Relaxed structures from a DFT study of Ti at the Σ7 (111) twist grain boundary in fcc Cu

They can include metastable forms and reference structures, such as a clean host or a free molecule. Learned potentials proposed many of the starting structures, and made any amorphous part.

A periodic cell (Cu272Ti), relaxed in r2SCAN with the first 42 atoms held:
273
Lattice="10.0342 5.7932 0 -10.0342 5.7932 0 0.9193 1.8469 27.0566" pbc="T T T"
Cu -2.649 2.04 0.041
Cu -4.966 2.892 0.038
Cu 1.723 2.892 0.038
Cu -0.711 3.716 0.015
Cu 5.978 3.716 0.015
Cu -7.898 6.226 0.034
Cu -1.209 6.226 0.034
Cu 5.481 6.226 0.034
Cu -5.994 7.833 0.041
Cu 0.696 7.833 0.041
Cu -1.621 8.685 0.038
Cu 2.634 9.509 0.015
Cu -0.296 1.278 0.087
Cu -3.052 4.601 0.088
Cu 3.637 4.601 0.088
Cu -5.489 5.315 0.107
Cu 1.201 5.315 0.107
Cu 7.89 5.315 0.107
Cu -3.64 7.071 0.087
Cu 3.049 7.071 0.087
Cu 0.293 10.394 0.088
Cu 1.228 2.668 24.914
Cu -2.705 5.989 24.91
Cu 3.984 5.988 24.91
Cu -4.551 7.746 24.891
Cu 2.138 7.746 24.891
Cu 8.828 7.746 24.891
Cu -2.117 8.461 24.914
Cu 4.572 8.461 24.914
Cu 0.64 11.782 24.91
Cu 3.565 3.552 24.982
Cu -0.69 4.374 24.962
Cu -5.063 5.232 24.956
Cu 1.626 5.232 24.956
Cu -6.964 6.836 24.963
Cu -0.274 6.836 24.963
Cu 6.415 6.836 24.963
Cu 0.22 9.345 24.982
Cu 6.91 9.345 24.982
Cu -4.034 10.167 24.962
Cu 2.655 10.167 24.962
Cu -1.718 11.024 24.956
Cu 2.634 1.781 2.119
Cu 0.251 2.624 2.107
Cu -2.135 3.431 2.104
Cu 4.553 3.43 2.109
Cu -4.521 4.263 2.133
Cu 2.17 4.26 2.134
Cu -6.939 5.093 2.114
Cu -0.249 5.093 2.115
Cu 6.439 5.093 2.115
Cu -9.315 5.937 2.13
Cu -2.625 5.939 2.13
Cu 4.064 5.938 2.129
Cu -5.021 6.747 2.134
Cu 1.669 6.745 2.131
Cu 8.356 6.748 2.129
Cu -0.711 7.575 2.118
Cu 5.977 7.575 2.119
Cu -3.094 8.42 2.112
Cu 3.597 8.421 2.109
Cu 1.206 9.224 2.106
Cu -1.178 10.053 2.134
Cu 1.201 1.505 4.182
Cu -1.186 2.33 4.18
Cu -3.568 3.157 4.173
Cu 3.117 3.151 4.185
Cu -5.966 3.989 4.179
Cu 0.722 3.981 4.172
Cu -1.669 4.811 4.179
Cu 5.018 4.81 4.181
Cu -4.054 5.642 4.19
Cu 2.634 5.639 4.188
Cu 9.318 5.644 4.179
Cu -6.447 6.465 4.185
Cu 0.242 6.465 4.182
Cu 6.929 6.465 4.185
Cu -2.144 7.301 4.184
Cu 4.545 7.3 4.181
Cu -4.531 8.123 4.184
Cu 2.159 8.123 4.175
Cu -0.229 8.947 4.181
Cu -2.625 9.781 4.183
Cu 1.674 10.604 4.176
Cu -0.236 1.22 6.242
Cu 1.678 2.869 6.246
Cu -0.712 3.702 6.242
Cu -3.098 4.532 6.245
Cu 3.585 4.526 6.25
Cu 1.195 5.343 6.23
Cu 7.884 5.358 6.248
Cu -7.879 6.181 6.244
Cu -1.188 6.187 6.245
Cu 5.494 6.185 6.246
Cu -3.576 7.017 6.249
Cu 3.11 7.013 6.239
Cu 0.722 7.839 6.24
Cu 7.412 7.841 6.244
Cu -1.667 8.67 6.248
Cu 5.035 8.672 6.226
Cu -4.062 9.497 6.249
Cu 2.633 9.497 6.236
Cu 0.234 10.331 6.227
Cu -5.487 5.356 6.25
Cu -5.966 7.835 6.251
Cu 0.236 2.594 8.305
Cu -2.147 3.419 8.308
Cu 4.536 3.417 8.316
Cu -4.528 4.245 8.308
Cu 2.151 4.234 8.311
Cu -6.924 5.071 8.312
Cu -0.236 5.071 8.304
Cu 6.451 5.079 8.311
Cu -2.622 5.905 8.304
Cu 4.059 5.905 8.311
Cu -5.01 6.729 8.316
Cu 1.673 6.711 8.29
Cu 8.367 6.734 8.308
Cu -7.403 7.55 8.312
Cu -0.708 7.556 8.314
Cu 5.984 7.556 8.304
Cu -3.107 8.391 8.312
Cu 3.602 8.392 8.284
Cu 1.183 9.226 8.287
Cu -1.198 10.041 8.308
Cu 0.715 11.702 8.298
Cu 1.178 1.514 10.36
Cu -1.201 2.317 10.385
Cu -3.59 3.113 10.383
Cu 3.103 3.098 10.389
Cu 0.708 3.972 10.374
Cu -1.684 4.778 10.361
Cu 5.019 4.787 10.368
Cu -4.038 5.621 10.367
Cu 2.629 5.565 10.38
Cu -6.424 6.447 10.384
Cu 0.218 6.433 10.381
Cu 6.969 6.44 10.377
Cu -2.163 7.291 10.364
Cu 4.565 7.254 10.361
Cu -4.543 8.11 10.392
Ti 2.154 8.112 10.42
Cu -0.278 8.937 10.387
Cu -2.648 9.769 10.38
Cu 4.099 9.781 10.381
Cu 1.686 10.635 10.361
Cu -0.706 11.404 10.361
Cu 3.651 4.449 12.427
Cu -3.057 4.461 12.416
Cu -7.884 6.244 12.392
Cu -1.211 6.216 12.387
Cu 5.515 6.209 12.386
Cu -3.63 6.936 12.418
Cu 9.752 6.94 12.411
Cu 0.302 10.258 12.406
Cu 1.62 2.867 12.459
Cu -0.694 3.71 12.453
Cu -5.469 5.326 12.473
Cu 1.208 5.328 12.468
Cu 7.913 5.318 12.465
Cu 3.086 6.89 12.471
Cu -5.97 7.828 12.486
Cu 0.69 7.82 12.528
Cu 7.402 7.829 12.48
Cu -1.726 8.646 12.474
Cu 4.947 8.64 12.46
Cu -4.028 9.493 12.461
Cu 2.655 9.543 12.508
Cu 0.272 1.651 14.642
Cu 2.634 2.409 14.601
Cu -1.742 3.264 14.59
Cu 0.693 4.082 14.572
Cu -3.649 4.975 14.639
Cu 3.035 4.976 14.646
Cu -5.502 6.59 14.595
Cu 1.187 6.585 14.615
Cu 7.875 6.59 14.59
Cu -3.075 7.451 14.646
Cu -0.722 8.206 14.633
Cu 5.982 8.206 14.601
Cu -5.09 9.063 14.595
Cu 1.597 9.053 14.616
Cu -2.655 9.884 14.578
Cu 4.05 9.887 14.598
Cu -0.313 10.766 14.631
Cu -1.22 5.694 14.674
Cu 5.453 5.7 14.675
Cu 3.611 7.466 14.678
Cu 2.122 11.481 14.674
Cu -0.268 3.006 16.669
Cu 2.123 3.811 16.67
Cu -2.185 4.638 16.695
Cu 4.505 4.64 16.702
Cu -6.458 5.476 16.685
Cu 0.232 5.468 16.684
Cu 6.921 5.474 16.677
Cu -4.08 6.316 16.688
Cu 2.611 6.317 16.699
Cu 9.299 6.317 16.687
Cu -8.376 7.13 16.695
Cu -1.69 7.124 16.705
Cu 5.007 7.131 16.703
Cu -5.994 7.956 16.678
Cu 0.695 7.952 16.694
Cu 7.388 7.953 16.68
Cu -3.612 8.803 16.671
Cu 3.075 8.807 16.691
Cu -1.223 9.609 16.676
Cu 5.472 9.604 16.675
Cu 1.156 10.435 16.698
Cu 1.171 2.72 18.744
Cu -0.737 4.372 18.747
Cu 5.955 4.375 18.75
Cu -5.033 5.199 18.745
Cu 1.657 5.2 18.747
Cu -6.948 6.856 18.75
Cu -4.56 7.688 18.744
Cu 8.82 7.688 18.744
Cu -2.174 8.513 18.744
Cu 4.517 8.513 18.75
Cu -1.688 10.995 18.746
Cu -3.129 3.54 18.751
Cu 3.559 3.541 18.75
Cu -2.65 6.024 18.756
Cu 4.043 6.028 18.757
Cu -0.258 6.851 18.754
Cu 6.434 6.853 18.751
Cu 2.13 7.687 18.755
Cu 0.214 9.335 18.754
Cu 2.606 10.171 18.754
Cu 0.696 11.822 18.752
Cu -1.695 3.266 20.814
Cu 0.698 4.1 20.81
Cu -3.604 4.921 20.818
Cu 3.087 4.922 20.817
Cu -1.217 5.746 20.815
Cu 5.474 5.747 20.815
Cu -5.52 6.581 20.809
Cu 1.17 6.58 20.814
Cu 7.86 6.582 20.81
Cu -3.129 7.407 20.806
Cu 3.562 7.407 20.811
Cu 10.25 7.407 20.806
Cu -7.433 8.235 20.815
Cu -0.744 8.234 20.816
Cu 5.947 8.234 20.816
Cu -5.04 9.06 20.814
Cu 1.649 9.06 20.818
Cu -2.644 9.893 20.811
Cu 4.043 9.893 20.812
Cu -0.258 10.716 20.816
Cu 2.128 11.542 20.815
Cu -0.246 3 22.863
Cu 2.136 3.83 22.889
Cu -2.164 4.633 22.887
Cu 4.526 4.634 22.888
Cu 0.217 5.478 22.879
Cu 6.908 5.479 22.877
Cu -4.091 6.308 22.863
Cu 2.598 6.308 22.865
Cu -8.386 7.117 22.868
Cu -1.696 7.117 22.869
Cu 4.994 7.117 22.869
Cu -6.01 7.961 22.882
Cu 0.68 7.961 22.883
Cu 7.37 7.961 22.883
Cu -3.591 8.794 22.863
Cu 3.099 8.794 22.865
Cu -1.208 9.623 22.89
Cu 5.48 9.623 22.89
Cu 1.181 10.427 22.887
Cu 3.562 11.272 22.879
Cu -0.746 12.101 22.864

A periodic cell (Cu272Ti), relaxed in r2SCAN with the first 42 atoms held:
273
Lattice="10.0342 5.7932 0 -10.0342 5.7932 0 0.9193 1.8469 27.0566" pbc="T T T"
Cu -2.649 2.04 0.041
Cu -4.966 2.892 0.038
Cu 1.723 2.892 0.038
Cu -0.711 3.716 0.015
Cu 5.978 3.716 0.015
Cu -7.898 6.226 0.034
Cu -1.209 6.226 0.034
Cu 5.481 6.226 0.034
Cu -5.994 7.833 0.041
Cu 0.696 7.833 0.041
Cu -1.621 8.685 0.038
Cu 2.634 9.509 0.015
Cu -0.296 1.278 0.087
Cu -3.052 4.601 0.088
Cu 3.637 4.601 0.088
Cu -5.489 5.315 0.107
Cu 1.201 5.315 0.107
Cu 7.89 5.315 0.107
Cu -3.64 7.071 0.087
Cu 3.049 7.071 0.087
Cu 0.293 10.394 0.088
Cu 1.228 2.668 24.914
Cu -2.705 5.989 24.91
Cu 3.984 5.988 24.91
Cu -4.551 7.746 24.891
Cu 2.138 7.746 24.891
Cu 8.828 7.746 24.891
Cu -2.117 8.461 24.914
Cu 4.572 8.461 24.914
Cu 0.64 11.782 24.91
Cu 3.565 3.552 24.982
Cu -0.69 4.374 24.962
Cu -5.063 5.232 24.956
Cu 1.626 5.232 24.956
Cu -6.964 6.836 24.963
Cu -0.274 6.836 24.963
Cu 6.415 6.836 24.963
Cu 0.22 9.345 24.982
Cu 6.91 9.345 24.982
Cu -4.034 10.167 24.962
Cu 2.655 10.167 24.962
Cu -1.718 11.024 24.956
Cu 2.635 1.782 2.119
Cu 0.252 2.627 2.111
Cu -2.137 3.43 2.107
Cu 4.553 3.43 2.108
Cu -4.52 4.261 2.135
Cu 2.17 4.261 2.134
Cu -6.938 5.093 2.113
Cu -0.249 5.092 2.115
Cu 6.441 5.093 2.114
Cu -9.314 5.938 2.129
Cu -2.624 5.937 2.129
Cu 4.064 5.938 2.129
Cu -5.02 6.746 2.132
Cu 1.669 6.745 2.133
Cu 8.358 6.746 2.132
Cu -0.71 7.575 2.117
Cu 5.979 7.575 2.119
Cu -3.093 8.421 2.11
Cu 3.597 8.421 2.11
Cu 1.207 9.223 2.106
Cu -1.175 10.054 2.134
Cu 1.202 1.506 4.18
Cu -1.185 2.33 4.179
Cu -3.572 3.153 4.183
Cu 3.118 3.154 4.183
Cu -5.966 3.987 4.181
Cu 0.724 3.987 4.182
Cu -1.669 4.809 4.178
Cu 5.02 4.81 4.178
Cu -4.054 5.64 4.189
Cu 2.635 5.64 4.19
Cu 9.325 5.641 4.187
Cu -6.446 6.465 4.184
Cu 0.242 6.464 4.183
Cu 6.932 6.465 4.182
Cu -2.143 7.299 4.179
Cu 4.546 7.3 4.181
Cu -4.528 8.123 4.179
Cu 2.16 8.124 4.178
Cu -0.227 8.946 4.181
Cu -2.621 9.781 4.181
Cu 1.677 10.604 4.177
Cu -0.232 1.221 6.243
Cu 1.679 2.874 6.243
Cu -0.712 3.703 6.242
Cu -3.1 4.528 6.245
Cu 3.589 4.528 6.246
Cu -5.487 5.356 6.247
Cu 1.201 5.357 6.248
Cu 7.891 5.358 6.244
Cu -7.878 6.185 6.24
Cu -1.19 6.182 6.24
Cu 5.5 6.186 6.241
Cu -3.576 7.014 6.244
Cu 3.111 7.015 6.243
Cu -5.964 7.839 6.244
Cu 0.724 7.838 6.243
Cu 7.413 7.838 6.245
Cu -1.666 8.667 6.24
Cu 5.023 8.668 6.244
Cu -4.057 9.497 6.242
Cu 2.634 9.497 6.242
Cu 0.245 10.321 6.24
Cu 0.24 2.596 8.306
Cu -2.148 3.417 8.308
Cu 4.541 3.418 8.309
Cu -4.534 4.242 8.309
Cu 2.155 4.241 8.309
Cu -6.919 5.077 8.305
Cu -0.232 5.075 8.305
Cu 6.458 5.079 8.302
Cu -2.624 5.901 8.303
Cu 4.064 5.905 8.298
Cu -5.008 6.73 8.309
Cu 1.681 6.731 8.31
Cu 8.371 6.732 8.308
Cu -7.399 7.556 8.304
Cu -0.713 7.552 8.301
Cu 5.977 7.556 8.308
Cu -3.105 8.389 8.303
Cu 3.586 8.39 8.306
Cu 1.197 9.211 8.303
Cu -1.19 10.036 8.299
Cu 0.723 11.695 8.296
Cu 1.191 1.489 10.349
Cu 5.027 4.799 10.348
Cu 1.691 10.586 10.35
Cu -1.194 2.318 10.382
Cu -3.584 3.125 10.383
Cu 3.106 3.121 10.381
Cu 0.721 3.967 10.374
Cu -1.659 4.793 10.359
Cu -4.053 5.604 10.364
Cu 2.637 5.604 10.363
Cu -6.428 6.449 10.375
Cu 0.26 6.446 10.367
Cu 6.951 6.454 10.369
Cu -2.16 7.28 10.355
Cu 4.534 7.283 10.358
Cu -4.54 8.107 10.376
Cu 2.154 8.111 10.378
Cu -0.242 8.91 10.363
Cu -2.623 9.764 10.36
Cu 4.07 9.762 10.374
Cu -0.706 11.398 10.352
Cu -3.037 4.476 12.414
Cu 3.649 4.469 12.41
Cu 7.911 5.329 12.441
Cu -7.882 6.217 12.376
Cu -1.181 6.229 12.377
Cu 5.511 6.221 12.377
Cu -3.623 6.94 12.413
Cu 3.075 6.937 12.406
Cu 9.761 6.937 12.398
Cu -1.721 8.659 12.433
Cu -4.042 9.497 12.42
Cu 0.304 10.249 12.377
Cu 1.628 2.856 12.451
Cu -0.684 3.706 12.453
Cu -5.469 5.323 12.464
Cu 1.221 5.323 12.459
Cu -5.971 7.827 12.473
Cu 0.733 7.825 12.456
Cu 7.411 7.835 12.479
Cu 4.976 8.653 12.457
Cu 2.664 9.496 12.453
Cu -0.711 8.159 14.547
Cu -2.679 9.895 14.524
Cu 0.275 1.68 14.629
Cu 2.64 2.418 14.593
Cu -1.748 3.259 14.588
Cu 0.693 4.091 14.565
Cu -3.659 4.975 14.632
Cu 3.027 4.978 14.626
Cu -5.496 6.597 14.588
Cu 1.19 6.587 14.581
Cu 7.866 6.587 14.587
Cu -3.074 7.46 14.649
Cu 3.6 7.461 14.64
Cu 5.973 8.203 14.601
Cu -5.093 9.067 14.574
Cu 1.579 9.073 14.587
Cu 4.031 9.884 14.571
Cu -0.29 10.819 14.573
Cu -1.235 5.674 14.659
Cu 5.44 5.703 14.665
Cu 2.132 11.503 14.666
Ti -1.219 9.604 16.63
Cu -0.268 3.034 16.664
Cu 2.119 3.814 16.66
Cu -2.195 4.615 16.692
Cu 4.498 4.633 16.687
Cu -6.437 5.484 16.676
Cu 0.237 5.478 16.667
Cu 6.878 5.49 16.673
Cu -4.077 6.313 16.689
Cu 2.626 6.302 16.683
Cu 9.293 6.356 16.671
Cu -8.386 7.136 16.686
Cu -1.685 7.082 16.692
Cu 4.98 7.146 16.693
Cu -6.018 7.949 16.673
Cu 0.731 7.938 16.67
Cu 7.375 7.951 16.68
Cu -3.652 8.782 16.667
Cu 3.075 8.811 16.671
Cu 5.464 9.608 16.668
Cu 1.194 10.461 16.69
Cu 1.165 2.721 18.738
Cu 3.556 3.54 18.744
Cu -0.74 4.381 18.741
Cu 5.955 4.374 18.739
Cu -5.039 5.199 18.747
Cu 1.654 5.202 18.739
Cu 4.042 6.026 18.75
Cu -6.955 6.852 18.745
Cu -0.261 6.86 18.741
Cu -4.57 7.682 18.745
Cu 2.135 7.685 18.744
Cu 8.814 7.695 18.742
Cu 4.516 8.513 18.745
Cu 2.612 10.168 18.749
Cu 0.687 11.818 18.743
Cu -3.135 3.544 18.752
Cu -2.656 6.021 18.756
Cu 6.426 6.861 18.751
Cu -2.189 8.497 18.765
Cu 0.231 9.331 18.77
Cu -1.697 11.013 18.763
Cu -1.696 3.271 20.811
Cu 0.698 4.104 20.804
Cu -3.607 4.923 20.817
Cu 3.085 4.921 20.811
Cu 5.473 5.745 20.811
Cu -1.218 5.751 20.811
Cu -5.527 6.581 20.809
Cu 1.17 6.583 20.806
Cu 7.854 6.595 20.826
Cu -3.139 7.397 20.824
Cu 3.562 7.405 20.805
Cu 10.246 7.409 20.801
Cu -7.438 8.235 20.809
Cu -0.744 8.235 20.82
Cu 5.946 8.235 20.815
Cu -5.042 9.059 20.809
Cu 1.66 9.057 20.83
Cu -2.648 9.893 20.814
Cu 4.041 9.892 20.811
Cu -0.261 10.717 20.82
Cu 2.122 11.54 20.81
Cu -0.247 3.002 22.86
Cu 2.134 3.831 22.886
Cu -2.165 4.635 22.885
Cu 4.524 4.633 22.884
Cu 0.217 5.479 22.876
Cu 6.906 5.479 22.878
Cu -4.098 6.305 22.873
Cu 2.598 6.307 22.862
Cu -8.387 7.118 22.866
Cu -1.697 7.117 22.87
Cu 4.993 7.117 22.867
Cu -6.012 7.961 22.881
Cu 0.68 7.96 22.883
Cu 7.368 7.967 22.89
Cu -3.593 8.794 22.863
Cu 3.103 8.791 22.871
Cu -1.21 9.624 22.891
Cu 5.48 9.623 22.886
Cu 1.18 10.427 22.887
Cu 3.56 11.272 22.876
Cu -0.747 12.103 22.864

A periodic cell (Cu272Ti), relaxed in r2SCAN with the first 42 atoms held:
273
Lattice="10.0342 5.7932 0 -10.0342 5.7932 0 0.9193 1.8469 27.0566" pbc="T T T"
Cu -2.649 2.04 0.041
Cu -4.966 2.892 0.038
Cu 1.723 2.892 0.038
Cu -0.711 3.716 0.015
Cu 5.978 3.716 0.015
Cu -7.898 6.226 0.034
Cu -1.209 6.226 0.034
Cu 5.481 6.226 0.034
Cu -5.994 7.833 0.041
Cu 0.696 7.833 0.041
Cu -1.621 8.685 0.038
Cu 2.634 9.509 0.015
Cu -0.296 1.278 0.087
Cu -3.052 4.601 0.088
Cu 3.637 4.601 0.088
Cu -5.489 5.315 0.107
Cu 1.201 5.315 0.107
Cu 7.89 5.315 0.107
Cu -3.64 7.071 0.087
Cu 3.049 7.071 0.087
Cu 0.293 10.394 0.088
Cu 1.228 2.668 24.914
Cu -2.705 5.989 24.91
Cu 3.984 5.988 24.91
Cu -4.551 7.746 24.891
Cu 2.138 7.746 24.891
Cu 8.828 7.746 24.891
Cu -2.117 8.461 24.914
Cu 4.572 8.461 24.914
Cu 0.64 11.782 24.91
Cu 3.565 3.552 24.982
Cu -0.69 4.374 24.962
Cu -5.063 5.232 24.956
Cu 1.626 5.232 24.956
Cu -6.964 6.836 24.963
Cu -0.274 6.836 24.963
Cu 6.415 6.836 24.963
Cu 0.22 9.345 24.982
Cu 6.91 9.345 24.982
Cu -4.034 10.167 24.962
Cu 2.655 10.167 24.962
Cu -1.718 11.024 24.956
Cu 2.637 1.787 2.118
Cu 0.255 2.632 2.11
Cu -2.134 3.436 2.108
Cu 4.555 3.436 2.108
Cu -4.517 4.266 2.133
Cu 2.173 4.266 2.132
Cu -6.935 5.098 2.115
Cu -0.245 5.099 2.115
Cu 6.444 5.098 2.115
Cu -9.31 5.944 2.129
Cu -2.621 5.944 2.128
Cu 4.068 5.943 2.13
Cu -5.017 6.751 2.132
Cu 1.673 6.75 2.133
Cu 8.361 6.752 2.132
Cu -0.707 7.581 2.118
Cu 5.982 7.581 2.119
Cu -3.089 8.426 2.11
Cu 3.6 8.425 2.109
Cu 1.211 9.229 2.107
Cu -1.172 10.059 2.134
Cu 1.207 1.517 4.181
Cu -1.179 2.341 4.18
Cu -3.566 3.164 4.182
Cu 3.123 3.163 4.181
Cu -5.96 3.997 4.181
Cu 0.729 3.998 4.18
Cu -1.662 4.822 4.178
Cu 5.027 4.821 4.179
Cu 2.642 5.65 4.188
Cu -4.047 5.651 4.187
Cu 9.331 5.651 4.187
Cu -6.441 6.476 4.182
Cu 0.249 6.476 4.184
Cu 6.939 6.476 4.184
Cu -2.136 7.311 4.18
Cu 4.553 7.311 4.181
Cu -4.522 8.134 4.178
Cu 2.166 8.134 4.177
Cu -0.22 8.957 4.183
Cu -2.615 9.791 4.182
Cu 1.682 10.614 4.177
Cu -0.224 1.238 6.243
Cu -2.612 2.062 6.246
Cu 1.687 2.891 6.243
Cu -0.703 3.72 6.243
Cu -3.091 4.544 6.244
Cu 3.598 4.542 6.243
Cu -5.479 5.373 6.242
Cu 1.21 5.373 6.246
Cu 7.9 5.374 6.247
Cu -7.87 6.201 6.237
Cu -1.18 6.201 6.242
Cu 5.509 6.2 6.242
Cu -3.566 7.031 6.242
Cu 3.121 7.029 6.243
Cu -5.955 7.855 6.243
Cu 0.734 7.855 6.245
Cu -1.656 8.684 6.243
Cu 5.033 8.683 6.244
Cu -4.047 9.512 6.244
Cu 2.641 9.512 6.24
Cu 0.253 10.337 6.243
Cu 0.251 2.618 8.305
Cu -2.135 3.441 8.31
Cu 4.554 3.441 8.309
Cu -4.523 4.263 8.304
Cu 2.165 4.264 8.306
Cu -6.909 5.098 8.297
Cu -0.22 5.1 8.307
Cu 6.471 5.099 8.307
Cu -2.61 5.923 8.302
Cu 4.077 5.92 8.297
Cu -4.993 6.752 8.302
Cu 1.692 6.751 8.31
Cu 8.381 6.754 8.309
Cu -7.388 7.577 8.3
Cu -0.697 7.577 8.306
Cu 5.991 7.576 8.307
Cu -3.09 8.41 8.305
Cu 3.595 8.408 8.303
Cu 1.208 9.234 8.308
Cu -1.178 10.057 8.307
Cu 0.734 11.718 8.296
Cu 1.205 1.519 10.347
Cu 4.548 7.301 10.346
Cu 1.702 10.617 10.35
Cu -1.18 2.345 10.383
Cu -3.567 3.15 10.376
Cu 3.117 3.153 10.373
Cu 0.733 3.996 10.372
Cu -1.642 4.823 10.362
Cu 5.047 4.823 10.36
Cu -4.035 5.629 10.358
Cu 2.65 5.63 10.361
Cu -6.406 6.478 10.355
Cu 0.275 6.476 10.379
Cu 6.967 6.477 10.377
Cu -2.137 7.308 10.354
Cu -4.522 8.139 10.373
Cu 2.161 8.136 10.376
Cu -0.225 8.944 10.382
Cu -2.607 9.787 10.374
Cu 4.08 9.785 10.361
Cu -0.694 11.424 10.355
Cu -3.018 4.506 12.417
Cu 3.669 4.514 12.408
Cu -5.451 5.34 12.439
Cu -7.837 6.264 12.352
Cu -1.169 6.259 12.39
Cu 5.526 6.259 12.386
Cu -3.606 6.976 12.391
Cu 3.084 6.979 12.395
Cu 9.786 6.968 12.395
Cu 4.998 8.675 12.426
Cu 2.668 9.526 12.436
Cu 0.331 10.305 12.406
Cu 1.648 2.894 12.451
Cu -0.674 3.735 12.457
Cu 1.238 5.344 12.463
Cu 7.932 5.345 12.458
Cu -5.953 7.872 12.451
Cu 0.735 7.857 12.481
Cu 7.431 7.857 12.474
Cu -1.695 8.685 12.454
Cu -4.019 9.528 12.451
Cu -5.488 6.592 14.538
Cu 4.026 9.834 14.526
Cu 0.23 1.638 14.648
Cu 2.619 2.355 14.596
Cu -1.76 3.247 14.586
Cu 0.681 4.063 14.569
Cu -3.684 4.939 14.643
Cu 3.011 4.929 14.633
Cu 1.174 6.568 14.591
Cu 7.848 6.573 14.585
Cu -3.076 7.428 14.641
Cu 3.599 7.405 14.647
Cu -0.719 8.171 14.597
Cu 5.961 8.164 14.584
Cu -5.097 9.042 14.577
Cu 1.599 9.033 14.583
Cu -2.669 9.86 14.563
Cu -0.357 10.73 14.625
Cu 2.036 11.453 14.602
Cu -1.249 5.662 14.659
Cu 5.439 5.658 14.653
Ti -6.477 5.46 16.639
Cu -0.301 3.003 16.67
Cu 2.101 3.785 16.667
Cu -2.199 4.626 16.696
Cu 4.494 4.645 16.69
Cu 0.217 5.452 16.674
Cu 6.905 5.451 16.667
Cu -4.058 6.32 16.683
Cu 2.591 6.266 16.688
Cu 9.281 6.284 16.68
Cu -8.429 7.123 16.689
Cu -1.675 7.112 16.692
Cu 4.998 7.108 16.687
Cu 0.69 7.928 16.679
Cu 7.389 7.92 16.673
Cu -6.008 7.979 16.67
Cu 3.067 8.737 16.67
Cu -3.633 8.786 16.663
Cu -1.26 9.573 16.662
Cu 5.487 9.563 16.663
Cu 1.113 10.389 16.68
Cu 1.158 2.709 18.745
Cu -3.134 3.522 18.75
Cu 3.546 3.534 18.75
Cu -0.745 4.358 18.748
Cu 5.939 4.358 18.741
Cu 1.643 5.185 18.746
Cu 4.03 6.017 18.75
Cu 6.422 6.838 18.744
Cu -4.577 7.667 18.737
Cu 2.114 7.664 18.747
Cu 8.812 7.668 18.74
Cu -2.19 8.493 18.739
Cu 4.503 8.501 18.737
Cu 0.197 9.312 18.747
Cu -1.7 10.974 18.738
Cu 0.69 11.801 18.743
Cu -5.026 5.179 18.767
Cu -2.653 6.01 18.755
Cu -0.271 6.834 18.751
Cu -6.965 6.858 18.771
Cu 2.583 10.135 18.769
Cu -1.7 3.252 20.811
Cu 0.694 4.089 20.809
Cu -3.598 4.909 20.834
Cu 3.08 4.916 20.815
Cu -1.224 5.733 20.815
Cu 5.467 5.739 20.809
Cu -5.527 6.572 20.815
Cu 1.161 6.571 20.811
Cu 7.854 6.568 20.804
Cu -3.139 7.396 20.803
Cu 3.554 7.4 20.804
Cu 10.246 7.393 20.802
Cu -7.443 8.237 20.832
Cu -0.755 8.223 20.813
Cu 5.941 8.225 20.812
Cu 1.633 9.037 20.831
Cu -5.049 9.051 20.809
Cu -2.656 9.882 20.804
Cu 4.037 9.882 20.815
Cu -0.266 10.703 20.811
Cu 2.12 11.528 20.819
Cu -0.249 2.994 22.86
Cu 2.132 3.831 22.897
Cu -2.162 4.624 22.895
Cu 4.522 4.63 22.884
Cu 0.214 5.473 22.874
Cu 6.903 5.473 22.874
Cu -4.095 6.303 22.865
Cu 2.594 6.305 22.863
Cu -8.389 7.112 22.869
Cu -1.701 7.111 22.867
Cu 4.99 7.112 22.867
Cu -6.012 7.957 22.883
Cu 0.671 7.952 22.891
Cu 7.368 7.953 22.88
Cu -3.595 8.789 22.861
Cu 3.095 8.789 22.864
Cu -1.215 9.617 22.887
Cu 5.477 9.617 22.89
Cu 1.176 10.421 22.887
Cu 3.558 11.267 22.88
Cu -0.75 12.095 22.862
